Relaxed structures from a DFT study of imidazole adsorbed on amorphous SiO2 with 2.1 OSiMe3 and 2.1 OH per nm²

They can include metastable forms and reference structures, such as a clean host or a free molecule. Learned potentials proposed many of the starting structures, and made any amorphous part.

A slab (C12H40N2O60Si32), relaxed in r2SCAN+rVV10 with the first 34 atoms held:
146
Lattice="12.0481 0 0 -0.1842 12.0409 0 0 0 35" pbc="T T F"
H 6.495 8.504 5
H 1.397 2.37 5.221
H 5.891 4.253 5.189
H 11.44 11.547 5.236
O 0.269 11.591 5.618
O 0.771 2.226 5.933
O 8.161 3.645 6.092
H 10.633 4.226 6.212
Si 6.606 3.958 6.436
Si 6.571 8.685 6.449
Si 0.771 0.764 6.654
O 7.192 10.182 6.744
H 2.94 4.14 6.884
Si 9.444 3.98 7.027
O 5.941 2.668 7.147
O 7.549 7.546 7.092
O 5.076 8.57 7.086
O 2.237 0.405 7.21
O 6.488 5.182 7.481
O 9.145 0.083 7.704
O 11.695 0.874 7.784
O 9.067 5.368 7.81
O 3.884 10.753 7.875
O 9.703 2.679 7.951
Si 7.654 6.183 7.968
Si 7.948 10.878 8
Si 3.326 0.06 8.346
Si 10.2 1.178 8.301
Si 4.285 9.267 8.312
O 8.806 9.659 8.647
O 2.967 8.441 8.835
O 6.863 11.426 9.101
O 5.329 9.28 9.562
O 2.308 11.819 9.685
Si 3.011 4.3 8.332
O 3.022 5.896 8.47
O 4.472 1.162 8.66
Si 5.364 2.515 8.667
O 4.376 3.741 8.988
O 1.794 3.619 9.162
O 7.303 6.464 9.515
Si 2.856 7.025 9.58
O 6.527 2.627 9.803
O 10.348 1.097 9.902
Si 9.177 9.461 10.216
O 1.416 6.8 10.293
O 10.672 9.982 10.454
O 11.722 3.279 10.565
O 4.13 7.042 10.596
Si 1.287 3.328 10.676
O 8.997 7.956 10.748
Si 7.099 11.498 10.705
O 9.042 3.165 10.772
Si 10.452 2.354 10.933
Si 4.986 8.397 10.922
O 7.96 0.865 11.032
Si 7.605 2.44 11.004
Si 7.668 7.045 10.973
Si 1.98 0.308 11.115
O 8.153 10.348 11.109
O 1.96 1.938 11.215
O 0.287 11.847 11.287
O 6.413 7.944 11.529
O 1.678 4.584 11.663
Si 11.438 10.596 11.729
O 5.846 11.354 11.724
Si 1.157 6.13 11.75
O 4.013 9.266 11.885
O 7.987 5.883 12.019
O 0.353 9.391 12.223
O 11.686 6.187 12.316
O 2.693 11.617 12.254
O 10.763 1.781 12.406
O 7.093 2.766 12.507
O 1.932 7.17 12.757
O 10.375 11.178 12.82
Si 3.347 10.302 12.937
Si 1.144 8.499 13.315
H 7.831 10.169 13.342
Si 10.298 0.639 13.444
Si 5.923 11.343 13.376
O 9.331 4.232 13.498
Si 8.53 5.656 13.538
O 8.741 0.928 13.746
Si 7.42 1.875 13.847
Si 11.237 6.572 13.857
O 9.65 6.826 13.873
O 2.292 9.491 13.89
O 7.068 10.336 13.904
O 4.503 10.801 13.936
O 6.205 0.798 13.952
H 9.899 4.067 14.257
O 0.002 7.931 14.318
H 1.934 3.378 14.641
O 7.35 5.673 14.602
H 4.834 7.924 14.684
O 11.157 0.743 14.797
O 11.646 5.388 14.866
O 7.468 2.736 15.186
H 7.077 6.456 15.186
H 0.524 2.592 15.346
H 4.425 3.201 15.286
H 2.609 6.281 15.255
H 10.252 9.753 15.376
H 5.125 4.805 15.548
C 1.337 3.291 15.553
C 5.357 8.211 15.582
H 1.075 10.761 15.805
H 8.868 10.723 15.888
C 4.946 3.833 16.01
Si 0.677 4.951 16.054
N 6.422 7.617 16.076
H 4.279 9.926 16.104
C 9.902 10.461 16.132
C 2.038 6.217 16.184
Si 11.002 11.958 16.241
H 1.977 2.859 16.326
N 5 9.264 16.344
H 1.642 7.209 16.413
H 1.563 0.299 16.536
Si 6.546 3.046 16.526
C 0.721 11.468 16.56
H 5.597 0.77 16.701
H 4.282 3.971 16.868
H 2.74 5.943 16.976
H 7.865 5.036 17.109
H 9.888 9.934 17.09
H 9.612 1.527 17.232
C 6.773 8.327 17.196
C 6.199 1.405 17.357
C 5.9 9.364 17.376
C 10.57 1.1 17.54
H 10.863 4.251 17.527
H 0.824 10.991 17.539
H 7.125 0.869 17.583
C 7.546 4.141 17.647
C 11.75 4.879 17.639
H 11.271 1.924 17.69
H 7.626 8.052 17.794
H 11.411 5.878 17.927
H 8.434 3.625 18.021
H 5.839 10.144 18.113
H 5.653 1.541 18.294
H 10.424 0.604 18.503
H 0.295 4.478 18.464
H 6.957 4.455 18.512

A slab (C12H40N2O60Si32), relaxed in r2SCAN+rVV10 with the first 34 atoms held:
146
Lattice="12.0481 0 0 -0.1842 12.0409 0 0 0 35" pbc="T T F"
H 6.495 8.504 5
H 1.397 2.37 5.221
H 5.891 4.253 5.189
H 11.44 11.547 5.236
O 0.269 11.591 5.618
O 0.771 2.226 5.933
O 8.161 3.645 6.092
H 10.633 4.226 6.212
Si 6.606 3.958 6.436
Si 6.571 8.685 6.449
Si 0.771 0.764 6.654
O 7.192 10.182 6.744
H 2.94 4.14 6.884
Si 9.444 3.98 7.027
O 5.941 2.668 7.147
O 7.549 7.546 7.092
O 5.076 8.57 7.086
O 2.237 0.405 7.21
O 6.488 5.182 7.481
O 9.145 0.083 7.704
O 11.695 0.874 7.784
O 9.067 5.368 7.81
O 3.884 10.753 7.875
O 9.703 2.679 7.951
Si 7.654 6.183 7.968
Si 7.948 10.878 8
Si 3.326 0.06 8.346
Si 10.2 1.178 8.301
Si 4.285 9.267 8.312
O 8.806 9.659 8.647
O 2.967 8.441 8.835
O 6.863 11.426 9.101
O 5.329 9.28 9.562
O 2.308 11.819 9.685
Si 3.013 4.297 8.332
O 3.021 5.894 8.468
O 4.472 1.162 8.659
Si 5.365 2.513 8.667
O 4.378 3.741 8.989
O 1.797 3.614 9.163
O 7.3 6.466 9.514
Si 2.861 7.024 9.578
O 6.532 2.619 9.799
O 10.345 1.095 9.903
Si 9.177 9.46 10.216
O 1.424 6.801 10.296
O 10.668 9.985 10.46
O 11.725 3.275 10.566
O 4.138 7.037 10.591
Si 1.29 3.323 10.676
O 8.996 7.955 10.747
Si 7.094 11.495 10.704
O 9.041 3.16 10.777
Si 10.452 2.352 10.936
Si 4.983 8.399 10.922
Si 7.601 2.439 11.009
Si 7.663 7.049 10.972
Si 1.981 0.302 11.118
O 7.951 0.861 11.053
O 8.15 10.345 11.107
O 1.961 1.932 11.217
O 0.287 11.842 11.294
O 6.412 7.953 11.53
O 1.686 4.58 11.661
Si 1.168 6.125 11.75
Si 11.422 10.605 11.74
O 5.834 11.333 11.708
O 3.993 9.255 11.879
O 7.973 5.888 12.021
O 11.693 6.183 12.308
O 0.323 9.393 12.251
O 2.691 11.608 12.258
O 10.764 1.789 12.412
O 7.08 2.783 12.503
O 1.935 7.17 12.761
O 10.351 11.199 12.818
Si 3.354 10.296 12.941
H 7.791 10.11 13.237
Si 1.136 8.494 13.318
Si 5.927 11.334 13.363
Si 10.286 0.658 13.458
O 9.286 4.234 13.533
Si 8.516 5.674 13.542
O 8.745 0.993 13.787
Si 11.236 6.561 13.844
O 9.654 6.836 13.846
O 6.2 0.794 13.918
Si 7.393 1.896 13.852
O 2.284 9.488 13.894
O 7.114 10.368 13.873
O 4.516 10.785 13.929
H 9.934 4.113 14.235
O 0.015 7.902 14.332
O 7.357 5.727 14.624
H 4.258 7.403 14.567
O 11.157 0.732 14.807
H 4.292 3.241 14.813
O 11.618 5.348 14.831
H 5.084 4.818 14.953
H 6.917 6.559 15.01
H 1.88 3.379 15.096
O 7.353 2.753 15.196
H 10.292 9.711 15.328
C 4.788 7.907 15.361
C 4.76 3.94 15.512
H 0.399 2.567 15.591
N 6.042 7.697 15.708
H 2.352 6.332 15.769
H 8.88 10.656 15.803
H 1.07 10.786 15.778
C 1.149 3.296 15.903
H 3.325 9.27 15.98
N 4.234 8.864 16.134
C 9.909 10.407 16.078
H 4.003 4.244 16.238
Si 0.368 4.944 16.232
Si 10.979 11.921 16.236
Si 6.218 3.14 16.345
H 5.155 0.904 16.462
H 1.536 0.278 16.607
C 1.65 6.243 16.602
C 0.701 11.442 16.571
C 6.308 8.569 16.732
H 1.668 2.904 16.782
H 1.193 7.221 16.77
C 5.194 9.312 17.005
H 9.879 9.874 17.033
H 7.445 5.135 17.099
C 5.677 1.551 17.171
H 7.28 8.614 17.194
H 9.519 1.403 17.252
H 10.319 4.185 17.299
H 2.232 5.983 17.49
H 0.791 10.91 17.521
H 6.535 0.998 17.561
C 10.496 1.014 17.553
C 7.04 4.249 17.589
C 11.126 4.869 17.572
H 11.157 1.865 17.726
H 10.68 5.853 17.737
H 5.002 10.102 17.71
H 5.003 1.754 18.009
H 7.856 3.729 18.099
H 6.327 4.573 18.352
H 10.37 0.489 18.504
H 11.546 4.529 18.522

A slab (C12H40N2O60Si32), relaxed in r2SCAN+rVV10 with the first 34 atoms held:
146
Lattice="12.0481 0 0 -0.1842 12.0409 0 0 0 35" pbc="T T F"
H 6.495 8.504 5
H 1.397 2.37 5.221
H 5.891 4.253 5.189
H 11.44 11.547 5.236
O 0.269 11.591 5.618
O 0.771 2.226 5.933
O 8.161 3.645 6.092
H 10.633 4.226 6.212
Si 6.606 3.958 6.436
Si 6.571 8.685 6.449
Si 0.771 0.764 6.654
O 7.192 10.182 6.744
H 2.94 4.14 6.884
Si 9.444 3.98 7.027
O 5.941 2.668 7.147
O 7.549 7.546 7.092
O 5.076 8.57 7.086
O 2.237 0.405 7.21
O 6.488 5.182 7.481
O 9.145 0.083 7.704
O 11.695 0.874 7.784
O 9.067 5.368 7.81
O 3.884 10.753 7.875
O 9.703 2.679 7.951
Si 7.654 6.183 7.968
Si 7.948 10.878 8
Si 3.326 0.06 8.346
Si 10.2 1.178 8.301
Si 4.285 9.267 8.312
O 8.806 9.659 8.647
O 2.967 8.441 8.835
O 6.863 11.426 9.101
O 5.329 9.28 9.562
O 2.308 11.819 9.685
Si 3.016 4.295 8.33
O 3.015 5.892 8.452
O 4.471 1.164 8.66
Si 5.363 2.515 8.664
O 4.389 3.75 8.988
O 1.815 3.585 9.156
O 7.32 6.424 9.533
Si 2.843 7.016 9.569
O 6.537 2.617 9.793
O 10.337 1.091 9.907
Si 9.201 9.478 10.218
O 1.398 6.772 10.264
O 11.747 3.254 10.55
O 10.676 10.017 10.525
O 4.133 7.02 10.571
Si 1.314 3.308 10.677
O 8.999 7.966 10.718
Si 7.102 11.488 10.698
O 9.048 3.177 10.757
Si 10.459 2.361 10.921
Si 4.957 8.394 10.904
Si 7.614 2.446 10.992
Si 7.656 7.082 10.963
Si 2.012 0.281 11.145
O 7.929 0.863 11.086
O 8.178 10.367 11.102
O 1.978 1.916 11.225
O 0.325 11.817 11.393
O 6.404 7.996 11.488
O 1.707 4.574 11.64
Si 1.16 6.116 11.74
O 5.838 11.277 11.683
O 3.963 9.239 11.849
Si 11.403 10.616 11.842
O 7.926 6.037 12.156
O 11.699 6.117 12.332
O 2.767 11.609 12.269
O 10.703 1.859 12.427
O 0.213 9.377 12.417
O 7.128 2.82 12.495
O 1.938 7.193 12.689
O 10.318 11.289 12.883
Si 3.362 10.253 12.957
Si 5.943 11.263 13.325
Si 1.149 8.45 13.389
Si 10.289 0.758 13.529
H 8.049 10.497 13.451
Si 8.244 6.432 13.719
O 6.199 0.738 13.836
Si 7.33 1.888 13.828
H 4.783 4.281 13.764
O 9.721 7.098 13.766
O 7.177 10.324 13.83
O 8.739 1.088 13.904
H 4.099 2.659 13.889
Si 11.222 6.522 13.862
O 2.284 9.486 13.887
O 4.587 10.654 13.927
H 7.205 8.446 13.951
H 4.08 6.6 14.29
O 7.184 7.532 14.281
O 0.104 7.762 14.403
C 4.352 3.556 14.461
H 7.72 4.369 14.719
O 8.265 5.17 14.686
O 11.175 0.898 14.849
H 3.424 3.98 14.849
O 11.362 5.253 14.817
H 1.649 11.882 14.751
O 7.038 2.829 15.105
H 10.966 9.803 15.089
C 3.914 7.061 15.251
H 5.827 7.854 15.552
Si 5.54 3.16 15.84
C 1.419 11.994 15.812
N 2.788 7.037 15.935
N 4.874 7.77 15.888
H 1.131 3.167 15.998
C 10.825 10.335 16.029
H 2.042 0.898 16.142
Si 11.627 12.012 16.082
H 4.768 0.82 16.159
H 9.747 10.434 16.195
H 9.947 2.977 16.323
H 1.919 11.182 16.345
H 1.873 4.731 16.407
Si 11.493 4.913 16.442
H 6.326 5.428 16.453
C 1.07 4.035 16.66
C 5.011 1.665 16.807
H 11.22 9.693 16.821
H 9.121 4.436 16.875
C 10.046 3.864 16.953
C 5.845 4.597 16.97
H 0.233 7.167 17.02
C 3.045 7.766 17.071
C 4.336 8.227 17.06
H 10.527 7.052 17.23
H 4.12 1.903 17.396
H 4.901 4.964 17.381
C 11.474 6.525 17.376
H 5.793 1.354 17.503
C 11.411 0.758 17.717
H 1.22 3.697 17.688
H 11.845 1.753 17.81
H 6.489 4.303 17.803
H 2.293 7.916 17.829
H 4.902 8.82 17.757
H 10.334 0.841 17.876
H 10.162 3.532 17.987
H 11.602 6.361 18.449
H 11.82 0.138 18.52

A slab (C12H40N2O60Si32), relaxed in r2SCAN+rVV10 with the first 34 atoms held:
146
Lattice="12.0481 0 0 -0.1842 12.0409 0 0 0 35" pbc="T T F"
H 6.495 8.504 5
H 1.397 2.37 5.221
H 5.891 4.253 5.189
H 11.44 11.547 5.236
O 0.269 11.591 5.618
O 0.771 2.226 5.933
O 8.161 3.645 6.092
H 10.633 4.226 6.212
Si 6.606 3.958 6.436
Si 6.571 8.685 6.449
Si 0.771 0.764 6.654
O 7.192 10.182 6.744
H 2.94 4.14 6.884
Si 9.444 3.98 7.027
O 5.941 2.668 7.147
O 7.549 7.546 7.092
O 5.076 8.57 7.086
O 2.237 0.405 7.21
O 6.488 5.182 7.481
O 9.145 0.083 7.704
O 11.695 0.874 7.784
O 9.067 5.368 7.81
O 3.884 10.753 7.875
O 9.703 2.679 7.951
Si 7.654 6.183 7.968
Si 7.948 10.878 8
Si 3.326 0.06 8.346
Si 10.2 1.178 8.301
Si 4.285 9.267 8.312
O 8.806 9.659 8.647
O 2.967 8.441 8.835
O 6.863 11.426 9.101
O 5.329 9.28 9.562
O 2.308 11.819 9.685
Si 3.012 4.3 8.332
O 3.022 5.896 8.469
O 4.472 1.162 8.66
Si 5.364 2.515 8.666
O 4.377 3.741 8.989
O 1.796 3.619 9.163
O 7.305 6.464 9.515
Si 2.856 7.025 9.58
O 6.529 2.626 9.801
O 10.349 1.098 9.902
Si 9.178 9.462 10.217
O 1.415 6.799 10.292
O 10.67 9.988 10.455
O 11.724 3.279 10.565
O 4.13 7.042 10.595
Si 1.288 3.328 10.677
O 8.998 7.958 10.748
Si 7.098 11.499 10.704
O 9.042 3.165 10.774
Si 10.452 2.355 10.934
Si 4.986 8.397 10.922
O 7.96 0.865 11.034
Si 7.605 2.44 11.004
Si 7.67 7.046 10.973
Si 1.984 0.307 11.117
O 8.151 10.348 11.109
O 1.962 1.938 11.216
O 0.291 11.846 11.294
O 6.413 7.944 11.528
O 1.679 4.584 11.664
Si 11.435 10.598 11.733
O 5.844 11.357 11.722
Si 1.157 6.131 11.75
O 4.015 9.265 11.887
O 7.99 5.885 12.02
O 0.342 9.39 12.23
O 11.686 6.185 12.319
O 2.701 11.618 12.254
O 10.763 1.784 12.408
O 7.088 2.768 12.504
O 1.931 7.173 12.754
O 10.369 11.184 12.821
Si 3.35 10.301 12.939
Si 1.143 8.499 13.318
H 7.835 10.174 13.326
Si 10.295 0.645 13.447
Si 5.925 11.345 13.373
O 9.321 4.236 13.507
Si 8.527 5.664 13.541
O 8.739 0.94 13.751
Si 7.414 1.881 13.847
Si 11.239 6.57 13.86
O 9.652 6.828 13.875
O 2.29 9.493 13.888
O 7.077 10.344 13.897
O 4.509 10.795 13.939
O 6.203 0.799 13.952
H 9.884 4.07 14.27
O 0.006 7.927 14.323
H 1.937 3.393 14.573
O 7.341 5.697 14.599
H 4.919 7.981 14.725
O 11.153 0.746 14.801
O 11.642 5.385 14.87
O 7.451 2.748 15.181
H 2.62 6.286 15.245
H 7.109 6.47 15.21
H 0.546 2.585 15.294
H 4.42 3.263 15.277
H 10.25 9.751 15.365
C 1.357 3.288 15.495
H 5.135 4.855 15.568
C 5.446 8.262 15.623
H 1.074 10.775 15.805
H 8.862 10.719 15.867
C 4.944 3.878 16.013
Si 0.694 4.935 16.034
N 6.491 7.64 16.128
H 4.415 10.01 16.123
C 9.894 10.457 16.119
H 2.015 2.85 16.25
C 2.045 6.211 16.171
Si 10.992 11.954 16.241
H 1.638 7.197 16.404
N 5.118 9.333 16.373
Si 6.534 3.065 16.522
H 1.548 0.301 16.567
C 0.71 11.466 16.568
H 5.546 0.807 16.688
H 4.28 4.008 16.871
H 2.745 5.939 16.965
H 7.874 5.038 17.114
H 9.87 9.927 17.075
H 9.591 1.509 17.238
C 6.859 8.352 17.242
C 6.165 1.425 17.345
C 6.016 9.416 17.408
C 10.552 1.087 17.544
H 10.895 4.216 17.517
H 0.805 10.972 17.539
H 7.084 0.872 17.558
C 7.549 4.143 17.647
C 11.79 4.832 17.631
H 11.248 1.915 17.696
H 7.701 8.059 17.846
H 11.466 5.827 17.949
H 8.434 3.617 18.014
H 5.976 10.205 18.138
H 5.629 1.563 18.288
H 0.344 4.405 18.437
H 10.41 0.588 18.506
H 6.966 4.459 18.516

A slab (C9H36O60Si32), relaxed in r2SCAN+rVV10 with the first 34 atoms held:
137
Lattice="12.0481 0 0 -0.1842 12.0409 0 0 0 31" pbc="T T F"
H 6.495 8.504 5
H 1.397 2.37 5.221
H 5.891 4.253 5.189
H 11.44 11.547 5.236
O 0.269 11.591 5.618
O 0.771 2.226 5.933
O 8.161 3.645 6.092
H 10.633 4.226 6.212
Si 6.606 3.958 6.436
Si 6.571 8.685 6.449
Si 0.771 0.764 6.654
O 7.192 10.182 6.744
H 2.94 4.14 6.884
Si 9.444 3.98 7.027
O 5.941 2.668 7.147
O 7.549 7.546 7.092
O 5.076 8.57 7.086
O 2.237 0.405 7.21
O 6.488 5.182 7.481
O 9.145 0.083 7.704
O 11.695 0.874 7.784
O 9.067 5.368 7.81
O 3.884 10.753 7.875
O 9.703 2.679 7.951
Si 7.654 6.183 7.968
Si 7.948 10.878 8
Si 3.326 0.06 8.346
Si 10.2 1.178 8.301
Si 4.285 9.267 8.312
O 8.806 9.659 8.647
O 2.967 8.441 8.835
O 6.863 11.426 9.101
O 5.329 9.28 9.562
O 2.308 11.819 9.685
Si 3.014 4.298 8.332
O 3.021 5.894 8.466
O 4.473 1.162 8.66
Si 5.366 2.514 8.668
O 4.38 3.742 8.989
O 1.8 3.614 9.164
O 7.299 6.469 9.512
Si 2.858 7.023 9.578
O 6.534 2.625 9.801
O 10.346 1.096 9.904
Si 9.187 9.471 10.214
O 1.419 6.796 10.291
O 10.676 10.003 10.452
O 11.729 3.272 10.565
O 4.137 7.037 10.588
Si 1.296 3.321 10.679
O 9.001 7.964 10.743
Si 7.097 11.494 10.705
O 9.043 3.165 10.789
Si 10.455 2.353 10.935
Si 4.976 8.402 10.922
O 7.952 0.863 11.048
Si 7.602 2.439 11.011
Si 7.664 7.067 10.959
Si 2.003 0.3 11.13
O 8.162 10.353 11.105
O 1.971 1.933 11.218
O 0.309 11.84 11.323
O 6.409 7.953 11.53
O 1.684 4.581 11.663
Si 11.428 10.606 11.744
O 5.847 11.326 11.718
Si 1.164 6.128 11.751
O 3.99 9.258 11.874
O 7.976 5.902 12.013
O 0.302 9.375 12.248
O 11.69 6.172 12.319
O 2.733 11.621 12.262
O 10.759 1.8 12.416
O 7.083 2.777 12.508
O 1.927 7.175 12.754
O 10.348 11.204 12.813
Si 3.364 10.292 12.957
Si 1.142 8.502 13.321
H 7.908 10.251 13.327
Si 5.939 11.309 13.373
Si 10.292 0.661 13.46
Si 8.508 5.737 13.534
O 9.187 4.272 13.669
O 8.744 0.98 13.787
O 9.657 6.87 13.831
O 6.206 0.774 13.923
Si 7.391 1.883 13.855
Si 11.242 6.579 13.851
O 2.272 9.508 13.882
O 7.119 10.324 13.876
O 4.545 10.736 13.945
H 9.908 4.204 14.307
O 0.019 7.911 14.337
O 7.292 5.928 14.589
H 6.852 6.783 14.592
O 11.167 0.74 14.802
H 1.858 3.374 14.855
O 11.573 5.368 14.858
H 4.302 3.179 15.078
O 7.349 2.751 15.19
H 5.031 4.779 15.261
H 10.29 9.752 15.367
H 0.41 2.588 15.475
H 2.477 6.3 15.482
C 1.202 3.296 15.726
C 4.791 3.853 15.786
H 8.877 10.706 15.829
H 1.086 10.806 15.887
C 9.903 10.454 16.11
Si 0.501 4.958 16.151
Si 10.979 11.965 16.256
C 1.841 6.231 16.368
H 1.791 2.878 16.546
Si 6.331 3.063 16.461
H 1.523 0.339 16.638
H 5.366 0.789 16.63
H 4.072 4.08 16.577
H 1.429 7.221 16.571
C 0.69 11.502 16.631
H 7.592 5.082 17.091
H 9.861 9.926 17.067
H 9.518 1.507 17.18
H 2.483 5.957 17.209
C 5.918 1.45 17.301
C 10.475 1.102 17.524
H 10.573 4.264 17.47
H 6.823 0.925 17.619
C 7.257 4.186 17.618
C 11.435 4.913 17.64
H 0.768 11.019 17.609
H 11.152 1.94 17.697
H 11.055 5.913 17.866
H 8.133 3.683 18.035
H 5.304 1.617 18.19
H 10.305 0.606 18.483
H 6.627 4.498 18.455
H 11.958 4.548 18.527
